Relaxed structures from a DFT study of these cases:
- MoOCl4 adsorbed on a full inhibitor layer of butylphosphonic acid (bound by BuPO3H2 + OH* → PC4H10O3* + H2O; 3.4 per nm²) on amorphous SiO2 with 4.1 OH per nm²
- the reaction [C4H9O3P]H* + MoOCl4 → [C4H9O3P]MoOCl3* + HCl at a full inhibitor layer of butylphosphonic acid (bound by BuPO3H2 + OH* → PC4H10O3* + H2O; 3.4 per nm²) on amorphous SiO2 with 4.1 OH per nm²
- the reaction O-H* + MoOCl4 → O-MoOCl3* + HCl at a full inhibitor layer of butylphosphonic acid (bound by BuPO3H2 + OH* → PC4H10O3* + H2O; 3.4 per nm²) on amorphous SiO2 with 4.1 OH per nm²
- MoOCl4 adsorbed on a full inhibitor layer of butylphosphonic acid (bound by BuPO3H2 + OH* → PC4H10O3* + H2O; 3.4 per nm²), less one molecule per cell, on amorphous SiO2 with 4.1 OH per nm²
- the reaction [C4H9O3P]H* + MoOCl4 → [C4H9O3P]MoOCl3* + HCl at a full inhibitor layer of butylphosphonic acid (bound by BuPO3H2 + OH* → PC4H10O3* + H2O; 3.4 per nm²), less one molecule per cell, on amorphous SiO2 with 4.1 OH per nm²
- the reaction O-H* + MoOCl4 → O-MoOCl3* + HCl at a full inhibitor layer of butylphosphonic acid (bound by BuPO3H2 + OH* → PC4H10O3* + H2O; 3.4 per nm²), less one molecule per cell, on amorphous SiO2 with 4.1 OH per nm²

They can include metastable forms and reference structures, such as a clean host or a free molecule. Learned potentials proposed many of the starting structures, and made any amorphous part.

A slab (C20Cl4H57MoO71P5Si29), relaxed in r2SCAN+rVV10 with the first 34 atoms held:
187
Lattice="12.0481 0 0 -0.1842 12.0409 0 0 0 30" pbc="T T F"
H 6.495 8.504 6
H 1.397 2.37 6.221
H 5.891 4.253 6.189
H 11.44 11.547 6.236
O 0.269 11.591 6.618
O 0.771 2.226 6.933
O 8.161 3.645 7.092
H 10.633 4.226 7.212
Si 6.606 3.958 7.436
Si 6.571 8.685 7.449
Si 0.771 0.764 7.654
O 7.192 10.182 7.744
H 2.94 4.14 7.884
Si 9.444 3.98 8.027
O 5.941 2.668 8.148
O 7.549 7.546 8.092
O 5.076 8.57 8.086
O 2.237 0.405 8.21
O 6.488 5.182 8.481
O 9.145 0.083 8.704
O 11.695 0.874 8.784
O 9.067 5.368 8.81
O 3.884 10.753 8.875
O 9.703 2.679 8.951
Si 7.654 6.183 8.968
Si 7.948 10.878 9.001
Si 3.326 0.06 9.346
Si 10.2 1.178 9.301
Si 4.285 9.267 9.312
O 8.806 9.659 9.647
O 2.968 8.441 9.835
O 6.863 11.426 10.101
O 5.329 9.28 10.562
O 2.308 11.819 10.685
Si 2.997 4.304 9.332
O 3.01 5.898 9.472
O 4.474 1.162 9.662
Si 5.35 2.521 9.657
O 4.363 3.742 9.987
O 1.781 3.621 10.158
O 7.311 6.463 10.517
Si 2.852 7.028 10.583
O 6.524 2.657 10.783
O 10.316 1.081 10.902
Si 9.194 9.481 11.216
O 1.409 6.816 11.292
O 10.677 10.022 11.459
O 11.715 3.246 11.553
O 4.129 7.042 11.594
Si 1.279 3.323 11.674
O 9.013 7.971 11.744
Si 7.097 11.479 11.712
O 9.039 3.156 11.787
Si 10.449 2.328 11.942
Si 4.983 8.396 11.925
Si 7.596 2.445 11.973
Si 7.683 7.067 11.962
Si 1.998 0.314 12.121
O 7.902 0.872 12.051
O 8.176 10.365 12.099
O 1.984 1.947 12.207
O 0.301 11.869 12.284
O 6.417 7.938 12.529
O 1.633 4.593 12.651
Si 1.122 6.136 12.738
Si 11.449 10.624 12.739
O 5.864 11.294 12.754
O 4.001 9.257 12.885
O 8.051 5.897 12.999
O 0.351 9.398 13.197
O 11.622 6.214 13.262
O 2.711 11.614 13.254
O 10.751 1.754 13.404
O 7.033 2.809 13.471
H 5.752 4.2 13.695
O 1.871 7.162 13.773
O 5.337 5.049 13.934
O 10.44 11.202 13.874
Si 3.338 10.288 13.951
Si 1.108 8.512 14.315
Si 5.896 11.347 14.396
Si 10.283 0.64 14.481
Si 8.523 5.578 14.508
O 9.269 4.163 14.572
O 8.727 0.984 14.711
H 4.187 7.162 14.713
Si 7.405 1.886 14.795
Si 11.244 6.56 14.819
O 6.195 0.818 14.922
O 2.261 9.492 14.883
O 7.095 10.392 14.926
O 4.501 10.768 14.949
O 9.629 6.719 14.992
O -0.076 7.953 15.285
P 5.635 5.474 15.432
H 5.647 7.843 15.441
H 9.661 3.949 15.474
O 7.221 5.714 15.49
C 4.867 7.088 15.567
O 11.885 5.378 15.724
O 11.152 0.938 15.804
H 8.685 8.126 15.91
O 7.417 2.841 16.099
P 7.828 10.097 16.32
O 5.175 4.507 16.446
O 7.914 8.515 16.359
O 9.13 10.775 16.403
H 0.958 10.998 16.642
H 11.325 10.424 16.706
H 3.644 8.301 16.822
O 10.291 3.872 16.941
H 3.259 6.587 16.916
C 4.089 7.301 16.871
P 11.503 4.721 17.137
C 0.039 10.996 17.239
P 11.694 0.649 17.257
H 5.206 2.985 17.346
H 5.748 9.832 17.429
H 6.315 11.504 17.412
O 0.776 1.579 17.554
P 7.218 2.438 17.633
H 0.719 2.919 17.58
O 0.714 4.006 17.63
C 6.625 10.47 17.583
H 10.578 6.839 17.69
O 5.664 2.226 17.784
H 9.57 0.919 18.013
O 7.97 1.205 17.962
H 5.849 7.743 18.042
C 4.914 7.183 18.149
H 7.029 4.697 18.172
C 11.267 6.152 18.197
H 0.191 6.659 18.245
O 10.532 0.8 18.273
H 8.692 4.114 18.298
H 5.193 6.137 18.299
H 0.475 9.306 18.471
C 7.657 3.89 18.559
C 0.298 10.378 18.617
H 2.384 10.882 18.761
C 7.184 10.348 19.002
H 8.157 10.847 19.043
H 3.871 8.74 19.239
H 7.353 9.292 19.248
H 11.436 10.457 19.222
O 3.334 4.209 19.253
C 4.132 7.684 19.354
C 1.479 10.974 19.375
H 1.511 0.008 19.516
H 9.754 5.407 19.536
H 3.197 7.128 19.466
C 10.751 5.85 19.6
H 6.087 12.027 19.737
H 10.075 7.861 19.954
H 5.277 10.492 19.998
C 6.255 10.985 20.029
C 7.471 3.714 20.07
H 11.393 5.106 20.083
H 8.425 1.8 20.333
H 6.466 3.333 20.282
H 4.694 7.577 20.284
H 9.511 3.16 20.488
H 7.514 4.709 20.53
C 10.685 7.105 20.463
H 11.69 7.534 20.552
H 1.844 9.224 20.61
Cl 0.954 2.631 20.687
C 8.503 2.812 20.74
C 1.687 10.3 20.724
Mo 2.936 3.74 20.784
Cl 3.968 1.699 20.921
H 2.553 10.71 21.247
H 0.813 10.439 21.366
C 6.825 10.927 21.438
Cl 1.729 5.566 21.519
H 7.787 11.444 21.488
H 9.097 6.43 21.771
C 10.116 6.819 21.845
H 6.986 9.894 21.758
Cl 4.602 4.523 22.152
H 6.155 11.399 22.16
C 8.321 2.782 22.251
H 10.718 6.072 22.368
H 7.325 2.415 22.516
H 10.085 7.719 22.461
H 9.055 2.131 22.729
H 8.428 3.781 22.681

A slab (C20Cl4H57MoO71P5Si29), relaxed in r2SCAN+rVV10 with the first 34 atoms held:
187
Lattice="12.0481 0 0 -0.1842 12.0409 0 0 0 30" pbc="T T F"
H 6.495 8.504 6
H 1.397 2.37 6.221
H 5.891 4.253 6.189
H 11.44 11.547 6.236
O 0.269 11.591 6.618
O 0.771 2.226 6.933
O 8.161 3.645 7.092
H 10.633 4.226 7.212
Si 6.606 3.958 7.436
Si 6.571 8.685 7.449
Si 0.771 0.764 7.654
O 7.192 10.182 7.744
H 2.94 4.14 7.884
Si 9.444 3.98 8.027
O 5.941 2.668 8.148
O 7.549 7.546 8.092
O 5.076 8.57 8.086
O 2.237 0.405 8.21
O 6.488 5.182 8.481
O 9.145 0.083 8.704
O 11.695 0.874 8.784
O 9.067 5.368 8.81
O 3.884 10.753 8.875
O 9.703 2.679 8.951
Si 7.654 6.183 8.968
Si 7.948 10.878 9.001
Si 3.326 0.06 9.346
Si 10.2 1.178 9.301
Si 4.285 9.267 9.312
O 8.806 9.659 9.647
O 2.968 8.441 9.835
O 6.863 11.426 10.101
O 5.329 9.28 10.562
O 2.308 11.819 10.685
Si 2.998 4.297 9.332
O 3.017 5.893 9.468
O 4.475 1.161 9.662
Si 5.359 2.518 9.666
O 4.362 3.736 9.992
O 1.776 3.621 10.162
O 7.302 6.479 10.509
Si 2.857 7.026 10.575
O 6.519 2.652 10.807
O 10.335 1.084 10.901
Si 9.203 9.481 11.209
O 1.411 6.805 11.28
O 10.697 10.01 11.416
O 11.726 3.243 11.6
O 4.134 7.039 11.588
Si 1.289 3.317 11.683
O 9.025 7.971 11.741
Si 7.11 11.484 11.715
O 9.046 3.152 11.786
Si 7.685 7.08 11.949
Si 4.989 8.394 11.925
O 7.931 0.871 12.035
Si 10.449 2.318 11.959
Si 7.6 2.444 12.001
Si 2.008 0.315 12.123
O 8.188 10.364 12.096
O 2.006 1.947 12.211
O 0.308 11.878 12.284
O 6.431 7.959 12.521
O 1.677 4.591 12.652
Si 1.134 6.127 12.727
Si 11.469 10.61 12.696
O 5.891 11.322 12.783
O 4.018 9.256 12.891
O 8.037 5.893 12.967
O 0.398 9.395 13.135
O 11.637 6.181 13.259
O 2.724 11.615 13.252
O 10.739 1.719 13.417
O 7.075 2.774 13.512
H 4.574 4.937 13.846
O 1.882 7.157 13.756
O 10.431 11.144 13.823
Si 3.353 10.291 13.948
O 5.173 5.654 14.088
Si 1.125 8.519 14.276
Si 8.553 5.545 14.448
Si 5.911 11.36 14.427
Si 10.287 0.569 14.466
O 9.313 4.148 14.466
O 8.737 0.91 14.729
Si 7.442 1.862 14.826
Si 11.254 6.572 14.805
O 2.273 9.486 14.87
O 6.214 0.817 14.999
O 9.64 6.695 14.955
O 7.094 10.388 14.957
O 4.509 10.772 14.955
O -0.083 7.982 15.228
H 9.768 3.853 15.324
O 7.27 5.676 15.46
P 5.703 5.526 15.58
O 11.194 0.771 15.782
O 11.923 5.489 15.792
H 5.363 7.856 15.811
H 8.729 8.065 15.8
H 3.079 6.912 15.918
O 7.57 2.798 16.146
O 5.249 4.271 16.217
O 7.947 8.438 16.245
O 0.996 3.382 16.259
P 7.865 10.016 16.306
C 5.161 6.986 16.443
H 11.394 10.218 16.376
O 9.169 10.691 16.387
O 10.506 3.548 16.606
H 1.025 2.437 16.739
P 11.836 4.215 16.727
H 1.036 10.674 16.692
C 3.681 6.895 16.829
C 0.019 10.682 17.096
P 11.782 0.368 17.187
H 3.494 5.929 17.308
H 5.805 7.081 17.323
H 5.722 9.933 17.278
O 0.929 1.226 17.449
H 5.521 3.216 17.374
H 3.559 8.985 17.362
C 6.694 10.291 17.63
P 7.518 2.561 17.711
Cl 3.97 0.242 17.826
H 2.163 8.04 17.82
C 3.257 8.016 17.777
H 6.621 11.376 17.76
O 5.947 2.549 18.006
H 9.069 4.307 17.997
H 9.744 0.799 18.073
O 8.177 1.313 18.141
H 7.396 4.86 18.15
H 0.149 8.856 18.194
O 10.691 0.56 18.275
Cl 3.115 3.333 18.379
C 8.102 4.077 18.446
C 0.053 4.862 18.373
H 1.051 5.314 18.395
C -0.034 9.914 18.417
H 11.378 5.672 18.526
H 7.229 8.548 18.793
H 11.004 9.972 18.826
H 9.124 10.232 18.916
C 7.069 9.621 18.957
H 1.97 10.374 19.051
H 0.537 2.932 19.223
C 3.812 7.838 19.184
H 4.901 7.754 19.184
H 10.931 3.42 19.463
C 11.958 3.795 19.461
C 0.958 10.391 19.47
Mo 4.112 1.683 19.601
H 3.416 6.929 19.645
H 6.21 9.71 19.629
C 8.296 10.221 19.627
H 0.754 11.437 19.719
H 3.555 8.682 19.827
H 8.101 11.271 19.859
C 8.199 3.987 19.97
H 9.43 5.745 20.138
H 8.973 3.265 20.245
H 7.712 6.05 20.309
H 7.264 3.61 20.39
Cl 5.881 0.501 20.455
O 2.85 1.099 20.495
H 1.119 8.491 20.504
C 8.509 5.348 20.583
H 8.964 8.428 20.649
C 0.894 9.538 20.728
C 0.279 4.324 20.84
H 1.312 4.689 20.818
C 8.689 9.461 20.884
Cl 4.763 3.412 21.036
H 11.698 5.189 21.083
H -0.105 9.57 21.17
H 9.54 9.927 21.384
H 1.603 9.879 21.485
H 7.863 9.427 21.6
H 0.801 2.411 21.71
H 11.163 2.863 21.944
C 0.136 3.254 21.913
C 8.645 5.291 22.097
H 9.457 4.622 22.392
H 8.855 6.277 22.516
H 7.726 4.92 22.554
H 0.378 3.642 22.904

A slab (C20Cl4H57MoO71P5Si29), relaxed in r2SCAN+rVV10 with the first 34 atoms held:
187
Lattice="12.0481 0 0 -0.1842 12.0409 0 0 0 30" pbc="T T F"
H 6.495 8.504 6
H 1.397 2.37 6.221
H 5.891 4.253 6.189
H 11.44 11.547 6.236
O 0.269 11.591 6.618
O 0.771 2.226 6.933
O 8.161 3.645 7.092
H 10.633 4.226 7.212
Si 6.606 3.958 7.436
Si 6.571 8.685 7.449
Si 0.771 0.764 7.654
O 7.192 10.182 7.744
H 2.94 4.14 7.884
Si 9.444 3.98 8.027
O 5.941 2.668 8.148
O 7.549 7.546 8.092
O 5.076 8.57 8.086
O 2.237 0.405 8.21
O 6.488 5.182 8.481
O 9.145 0.083 8.704
O 11.695 0.874 8.784
O 9.067 5.368 8.81
O 3.884 10.753 8.875
O 9.703 2.679 8.951
Si 7.654 6.183 8.968
Si 7.948 10.878 9.001
Si 3.326 0.06 9.346
Si 10.2 1.178 9.301
Si 4.285 9.267 9.312
O 8.806 9.659 9.647
O 2.968 8.441 9.835
O 6.863 11.426 10.101
O 5.329 9.28 10.562
O 2.308 11.819 10.685
Si 3 4.298 9.333
O 3.022 5.894 9.469
O 4.476 1.16 9.662
Si 5.36 2.517 9.666
O 4.363 3.736 9.993
O 1.778 3.625 10.163
O 7.306 6.475 10.512
Si 2.856 7.026 10.576
O 6.52 2.65 10.808
O 10.336 1.084 10.9
Si 9.204 9.479 11.207
O 1.409 6.805 11.277
O 10.701 10.005 11.406
O 11.725 3.246 11.596
O 4.131 7.041 11.592
Si 1.288 3.321 11.682
O 9.026 7.969 11.741
Si 7.113 11.482 11.715
O 9.047 3.151 11.786
Si 4.988 8.396 11.926
O 7.933 0.87 12.035
Si 10.451 2.319 11.957
Si 7.602 2.442 12.001
Si 7.684 7.08 11.952
Si 2.008 0.318 12.122
O 8.191 10.363 12.095
O 2.003 1.95 12.211
O 0.307 11.879 12.28
O 6.43 7.961 12.52
O 1.672 4.594 12.653
Si 1.13 6.132 12.727
Si 11.471 10.607 12.685
O 5.895 11.319 12.783
O 4.017 9.261 12.891
O 8.032 5.9 12.982
O 0.405 9.396 13.122
O 11.634 6.189 13.259
O 2.725 11.622 13.251
O 10.748 1.718 13.414
O 7.081 2.77 13.514
O 1.88 7.163 13.754
O 10.427 11.135 13.809
H 4.577 4.955 13.869
Si 3.353 10.297 13.948
O 5.17 5.673 14.123
Si 1.126 8.527 14.272
Si 5.917 11.355 14.427
Si 10.3 0.561 14.457
O 9.316 4.151 14.468
Si 8.555 5.548 14.459
O 8.753 0.908 14.731
Si 7.455 1.856 14.825
Si 11.258 6.583 14.807
O 2.269 9.497 14.869
O 6.23 0.81 15.003
O 9.645 6.695 14.967
O 7.098 10.378 14.954
O 4.51 10.777 14.954
O -0.087 7.998 15.223
H 9.788 3.858 15.316
O 7.277 5.674 15.481
P 5.711 5.514 15.609
O 11.227 0.733 15.762
O 11.944 5.508 15.792
H 3.116 6.92 15.835
H 8.733 8.067 15.822
H 5.406 7.841 15.924
O 7.587 2.795 16.145
O 5.264 4.244 16.219
O 1.046 3.411 16.253
O 7.946 8.434 16.263
P 7.85 10.012 16.318
O 9.145 10.7 16.423
C 5.152 6.949 16.504
O 10.552 3.544 16.586
H 11.339 10.183 16.566
H 1.073 2.456 16.713
P 11.872 4.227 16.717
C 3.648 6.865 16.787
H 1.002 10.615 16.79
P 11.809 0.393 17.184
H 3.417 5.885 17.216
H 5.672 9.975 17.225
C -0.002 10.694 17.219
O 0.978 1.232 17.401
H 5.548 3.212 17.37
H 5.74 6.992 17.426
H 3.496 8.938 17.384
C 6.648 10.282 17.614
P 7.542 2.526 17.703
H 2.063 7.987 17.694
C 3.158 7.957 17.738
H 6.616 11.365 17.771
Cl 4.016 0.23 17.923
H 9.758 0.817 18.044
O 5.972 2.545 18.008
H 9.13 4.232 18.009
O 8.175 1.253 18.098
H 7.471 4.812 18.219
O 10.724 0.682 18.256
Cl 3.146 3.309 18.438
C 0.086 4.867 18.369
H 1.08 5.327 18.385
C 8.169 4.005 18.472
H 11.406 5.67 18.531
H 0.097 8.993 18.518
C -0.042 10.077 18.62
H 6.935 8.484 18.779
C 6.947 9.568 18.936
H 9.084 9.665 18.902
H 11.011 10.224 19.042
H 0.569 2.922 19.182
C 3.598 7.728 19.178
H 1.998 10.479 19.164
H 4.685 7.686 19.271
C -0.037 3.791 19.449
H 10.98 3.429 19.48
H 3.202 6.782 19.559
H 6.127 9.795 19.624
C 8.272 9.969 19.567
C 0.998 10.633 19.583
H 8.327 11.06 19.631
Mo 4.23 1.709 19.658
H 0.873 11.717 19.668
H 3.249 8.527 19.834
C 8.298 3.86 19.989
H 9.074 3.124 20.22
H 9.537 5.608 20.2
H 7.372 3.47 20.416
H 7.82 5.907 20.397
Cl 6.046 0.565 20.471
O 3.017 1.124 20.62
C 8.62 5.198 20.642
C 0.383 4.295 20.823
H 1.416 4.658 20.77
H 8.431 8.254 20.887
H 1.015 8.912 20.907
C 8.466 9.345 20.941
Cl 4.897 3.488 21.019
C 0.901 9.998 20.962
H 11.814 5.157 21.105
H 9.427 9.626 21.374
H -0.07 10.204 21.418
H 0.934 2.367 21.638
H 7.683 9.668 21.632
H 1.671 10.383 21.633
H 11.308 2.815 21.944
C 0.278 3.205 21.881
C 8.77 5.095 22.152
H 9.581 4.416 22.421
H 7.853 4.714 22.607
H 8.987 6.067 22.599
H 0.558 3.575 22.869

A slab (C20H57O70P5Si29), relaxed in r2SCAN+rVV10 with the first 34 atoms held:
181
Lattice="12.0481 0 0 -0.1842 12.0409 0 0 0 30" pbc="T T F"
H 6.495 8.504 6
H 1.397 2.37 6.221
H 5.891 4.253 6.189
H 11.44 11.547 6.236
O 0.269 11.591 6.618
O 0.771 2.226 6.933
O 8.161 3.645 7.092
H 10.633 4.226 7.212
Si 6.606 3.958 7.436
Si 6.571 8.685 7.449
Si 0.771 0.764 7.654
O 7.192 10.182 7.744
H 2.94 4.14 7.884
Si 9.444 3.98 8.027
O 5.941 2.668 8.148
O 7.549 7.546 8.092
O 5.076 8.57 8.086
O 2.237 0.405 8.21
O 6.488 5.182 8.481
O 9.145 0.083 8.704
O 11.695 0.874 8.784
O 9.067 5.368 8.81
O 3.884 10.753 8.875
O 9.703 2.679 8.951
Si 7.654 6.183 8.968
Si 7.948 10.878 9.001
Si 3.326 0.06 9.346
Si 10.2 1.178 9.301
Si 4.285 9.267 9.312
O 8.806 9.659 9.647
O 2.968 8.441 9.835
O 6.863 11.426 10.101
O 5.329 9.28 10.562
O 2.308 11.819 10.685
Si 2.996 4.3 9.332
O 3.01 5.895 9.471
O 4.474 1.162 9.662
Si 5.357 2.52 9.664
O 4.361 3.74 9.991
O 1.777 3.621 10.161
O 7.313 6.47 10.515
Si 2.851 7.027 10.579
O 6.522 2.659 10.799
O 10.331 1.085 10.901
Si 9.201 9.484 11.211
O 1.405 6.807 11.286
O 10.692 10.019 11.426
O 11.723 3.246 11.588
O 4.132 7.038 11.588
Si 1.286 3.32 11.68
O 9.026 7.973 11.743
Si 7.107 11.485 11.713
O 9.046 3.155 11.789
Si 4.989 8.393 11.925
O 7.92 0.875 12.033
Si 10.449 2.322 11.956
Si 7.597 2.449 11.995
Si 7.689 7.077 11.956
Si 2.008 0.318 12.121
O 8.187 10.368 12.098
O 2.003 1.95 12.212
O 0.308 11.88 12.278
O 6.431 7.957 12.518
O 1.666 4.593 12.653
Si 1.123 6.13 12.734
Si 11.469 10.617 12.703
O 5.881 11.312 12.768
O 4.016 9.255 12.893
O 8.046 5.902 12.99
O 0.39 9.396 13.142
O 2.722 11.615 13.25
O 11.629 6.185 13.277
O 10.75 1.731 13.415
O 7.066 2.785 13.501
H 4.599 4.962 13.832
O 1.877 7.16 13.76
O 10.45 11.164 13.841
Si 3.348 10.29 13.948
O 5.148 5.707 14.106
Si 1.12 8.52 14.282
Si 5.905 11.35 14.41
Si 10.292 0.591 14.474
O 9.302 4.159 14.519
Si 8.542 5.559 14.481
O 8.736 0.923 14.705
Si 7.435 1.865 14.808
Si 11.252 6.572 14.827
O 2.267 9.491 14.871
O 7.082 10.361 14.933
O 6.217 0.807 14.974
O 9.638 6.703 14.991
O 4.504 10.774 14.954
O -0.083 7.985 15.242
H 9.75 3.885 15.384
O 7.248 5.702 15.478
P 5.676 5.55 15.598
O 11.185 0.841 15.796
O 11.938 5.48 15.796
H 5.343 7.887 15.841
H 3.064 6.905 15.938
H 8.712 8.093 15.895
O 7.551 2.787 16.133
O 5.214 4.3 16.229
H 11.435 10.313 16.235
O 7.943 8.49 16.343
P 7.863 10.07 16.294
O 9.169 10.742 16.334
C 5.142 7.013 16.469
O 1.028 3.494 16.648
O 10.497 3.612 16.709
H 1.017 10.702 16.825
P 11.802 4.319 16.869
C 3.661 6.92 16.853
H 0.986 2.486 17.036
C -0.048 10.711 17.077
P 11.727 0.401 17.212
H 5.787 7.103 17.348
H 3.471 9.024 17.307
H 5.367 2.99 17.365
H 3.479 5.963 17.352
O 0.881 1.23 17.538
H 5.819 9.866 17.487
H 6.46 11.515 17.494
C 6.73 10.461 17.614
P 7.395 2.515 17.688
H 2.113 8.049 17.815
C 3.208 8.063 17.762
O 5.85 2.321 17.911
H 7.191 4.827 18.044
H -0.122 8.807 18.032
H 9.668 0.866 18.071
H 8.874 4.29 18.062
O 8.15 1.328 18.153
O 10.608 0.569 18.27
C 11.732 9.851 18.31
C 7.871 4.065 18.435
C 11.919 5.142 18.456
H 0.819 5.691 18.476
H 11.112 5.88 18.526
H 10.67 9.913 18.564
C 7.356 10.256 18.995
H 8.327 10.759 19.022
C 3.778 7.969 19.172
H 4.869 8.033 19.178
H 7.542 9.188 19.163
H 1.588 10.258 19.217
H 0.562 3.364 19.467
C 0.535 10.215 19.519
H 10.884 3.613 19.57
C 11.846 4.136 19.607
H 3.5 7.02 19.639
H 3.404 8.774 19.805
H 0.276 11.223 19.859
H 6.326 11.884 19.918
C 7.838 4.051 19.962
H 9.132 5.758 20.116
H 5.486 10.349 20.061
C 6.476 10.817 20.105
H 7.426 6.15 20.166
H 8.554 3.312 20.337
H 6.852 3.736 20.317
H 0.658 8.212 20.342
C 8.17 5.429 20.526
C 0.36 9.218 20.656
C -0.022 4.79 20.972
H 0.946 5.302 21.002
H 11.363 9.167 20.973
H 11.267 5.569 21.108
H 0.96 9.485 21.527
C 7.091 10.607 21.481
H 8.07 11.087 21.543
H 7.229 9.543 21.693
H 0.674 3.02 22.009
C 8.222 5.454 22.046
H 10.98 3.255 22.088
C 11.94 3.776 22.104
H 6.463 11.026 22.269
H 8.985 4.768 22.423
H 8.456 6.451 22.422
H 7.264 5.151 22.476
H -0.001 4.253 23.08

A slab (C20Cl3H56MoO71P5Si29), relaxed in r2SCAN+rVV10 with the first 34 atoms held:
185
Lattice="12.0481 0 0 -0.1842 12.0409 0 0 0 30" pbc="T T F"
H 6.495 8.504 6
H 1.397 2.37 6.221
H 5.891 4.253 6.189
H 11.44 11.547 6.236
O 0.269 11.591 6.618
O 0.771 2.226 6.933
O 8.161 3.645 7.092
H 10.633 4.226 7.212
Si 6.606 3.958 7.436
Si 6.571 8.685 7.449
Si 0.771 0.764 7.654
O 7.192 10.182 7.744
H 2.94 4.14 7.884
Si 9.444 3.98 8.027
O 5.941 2.668 8.148
O 7.549 7.546 8.092
O 5.076 8.57 8.086
O 2.237 0.405 8.21
O 6.488 5.182 8.481
O 9.145 0.083 8.704
O 11.695 0.874 8.784
O 9.067 5.368 8.81
O 3.884 10.753 8.875
O 9.703 2.679 8.951
Si 7.654 6.183 8.968
Si 7.948 10.878 9.001
Si 3.326 0.06 9.346
Si 10.2 1.178 9.301
Si 4.285 9.267 9.312
O 8.806 9.659 9.647
O 2.968 8.441 9.835
O 6.863 11.426 10.101
O 5.329 9.28 10.562
O 2.308 11.819 10.685
Si 2.969 4.294 9.333
O 3.054 5.891 9.44
O 4.484 1.148 9.658
Si 5.342 2.519 9.654
O 4.316 3.706 9.995
O 1.721 3.674 10.173
O 7.347 6.421 10.544
Si 2.887 7.018 10.549
O 6.518 2.688 10.76
O 10.249 1.026 10.902
O 1.423 6.821 11.206
Si 9.198 9.485 11.222
O 10.691 10.011 11.465
O 11.692 3.11 11.638
O 4.148 7.029 11.58
O 9.034 3.156 11.727
Si 1.239 3.313 11.688
Si 7.096 11.497 11.705
O 8.992 7.977 11.773
Si 4.975 8.408 11.921
Si 10.373 2.238 11.988
Si 7.563 2.526 11.982
Si 7.667 7.058 11.991
Si 1.985 0.343 12.11
O 7.758 0.924 12.148
O 8.229 10.435 12.095
O 2.035 1.977 12.195
O 0.259 11.975 12.247
O 6.43 7.993 12.496
O 1.509 4.625 12.649
Si 1.044 6.18 12.631
Si 11.413 10.726 12.722
O 5.852 11.128 12.68
O 3.91 9.271 12.792
O 11.526 6.445 13.012
O 7.899 5.912 13.143
O 0.404 9.547 13.184
O 2.647 11.612 13.268
O 7.086 3.081 13.441
O 10.451 1.694 13.473
O 1.824 7.159 13.712
O 10.39 11.272 13.843
Si 3.312 10.275 13.905
Si 1.099 8.556 14.237
H 3.754 6.855 14.309
Si 5.791 11.461 14.276
O 5.959 0.995 14.403
O 4.689 7.096 14.429
Si 11.101 6.741 14.565
Si 10.03 0.607 14.675
Si 7.115 2.08 14.73
Si 8.233 6.056 14.732
O 9.535 7.035 14.71
O 8.53 1.34 14.94
O 2.305 9.421 14.873
O 4.497 10.745 14.887
O 7.076 10.794 15.026
O -0.117 8.013 15.173
O 11.639 5.397 15.298
O 6.894 6.665 15.446
O 11.199 1.156 15.753
O 8.775 4.873 15.753
P 5.349 6.607 15.783
H 11.622 10.554 15.996
O 9.32 11.425 15.977
O 6.558 2.838 16.069
H 4.097 3.711 16.095
O 8.331 9.07 16.056
H 1.26 11.069 16.138
O 1.209 3.746 16.208
O 4.828 5.304 16.235
P 8.08 10.598 16.187
O 4.048 2.741 16.254
H 1.754 6.531 16.526
H 1.196 2.701 16.643
P 0.216 4.809 16.619
H 5.45 8.852 16.554
H 8.911 8.589 16.683
C 0.311 10.993 16.673
P -0.004 0.64 16.953
P 5.351 2.25 16.984
C 5.067 7.917 16.968
H 3.974 8.025 16.995
O 5.415 0.785 17.135
O 1.166 1.553 17.153
O 11.085 4.312 17.435
C 1.141 6.157 17.355
H 0.436 6.946 17.624
H 0.664 9.096 17.576
Mo 9.011 4.744 17.681
Cl 9.802 7.046 17.755
H 6.398 10.523 17.844
C 7.397 10.958 17.777
H 7.242 12.039 17.813
Cl 8.81 2.463 17.885
C 0.468 10.118 17.916
O 7.444 5.203 18.002
O 11.142 0.556 18.249
H 2.756 5.027 18.225
H 2.544 10.478 18.345
H 10.62 1.363 18.403
H 5.058 4.114 18.432
C 5.602 7.623 18.369
H 6.695 7.697 18.368
C 2.042 5.797 18.533
H 11.565 10.082 18.458
H 3.132 1.425 18.623
C 5.459 3.106 18.564
H 5.374 6.586 18.632
H 9.354 10.765 18.68
H 6.514 3.208 18.816
H 2.64 6.686 18.765
C 8.321 10.482 18.904
C 1.579 10.556 18.86
H 8.296 9.389 18.976
H 2.788 3.049 19.139
H 1.457 11.613 19.11
H 5.201 9.587 19.193
H 3.926 8.424 19.439
C 5.015 8.536 19.438
C 3.264 2.116 19.458
H 0.836 4.385 19.635
C 4.748 2.353 19.693
H 5.247 1.39 19.848
C 1.294 5.368 19.79
H 1.643 8.658 19.918
Cl 9.589 4.792 19.954
H 0.462 6.057 19.971
C 1.581 9.729 20.138
H 8.139 0.142 20.16
C 7.936 11.091 20.247
H 1.49 1.433 20.509
H 6.902 10.82 20.489
H 4.89 2.931 20.614
C 2.556 1.583 20.695
H 0.66 9.89 20.705
H 3.072 4.683 20.827
C 5.565 8.213 20.819
H 6.653 8.316 20.843
H 2.421 9.985 20.787
H 2.978 0.624 21.008
C 2.215 5.338 21.001
H 5.33 7.183 21.099
H 9.901 10.944 21.139
H 2.603 6.338 21.216
C 8.874 10.641 21.358
H 2.654 2.275 21.536
H 8.866 9.553 21.463
H 5.149 8.872 21.584
H 1.697 4.981 21.893
H 8.595 11.073 22.319
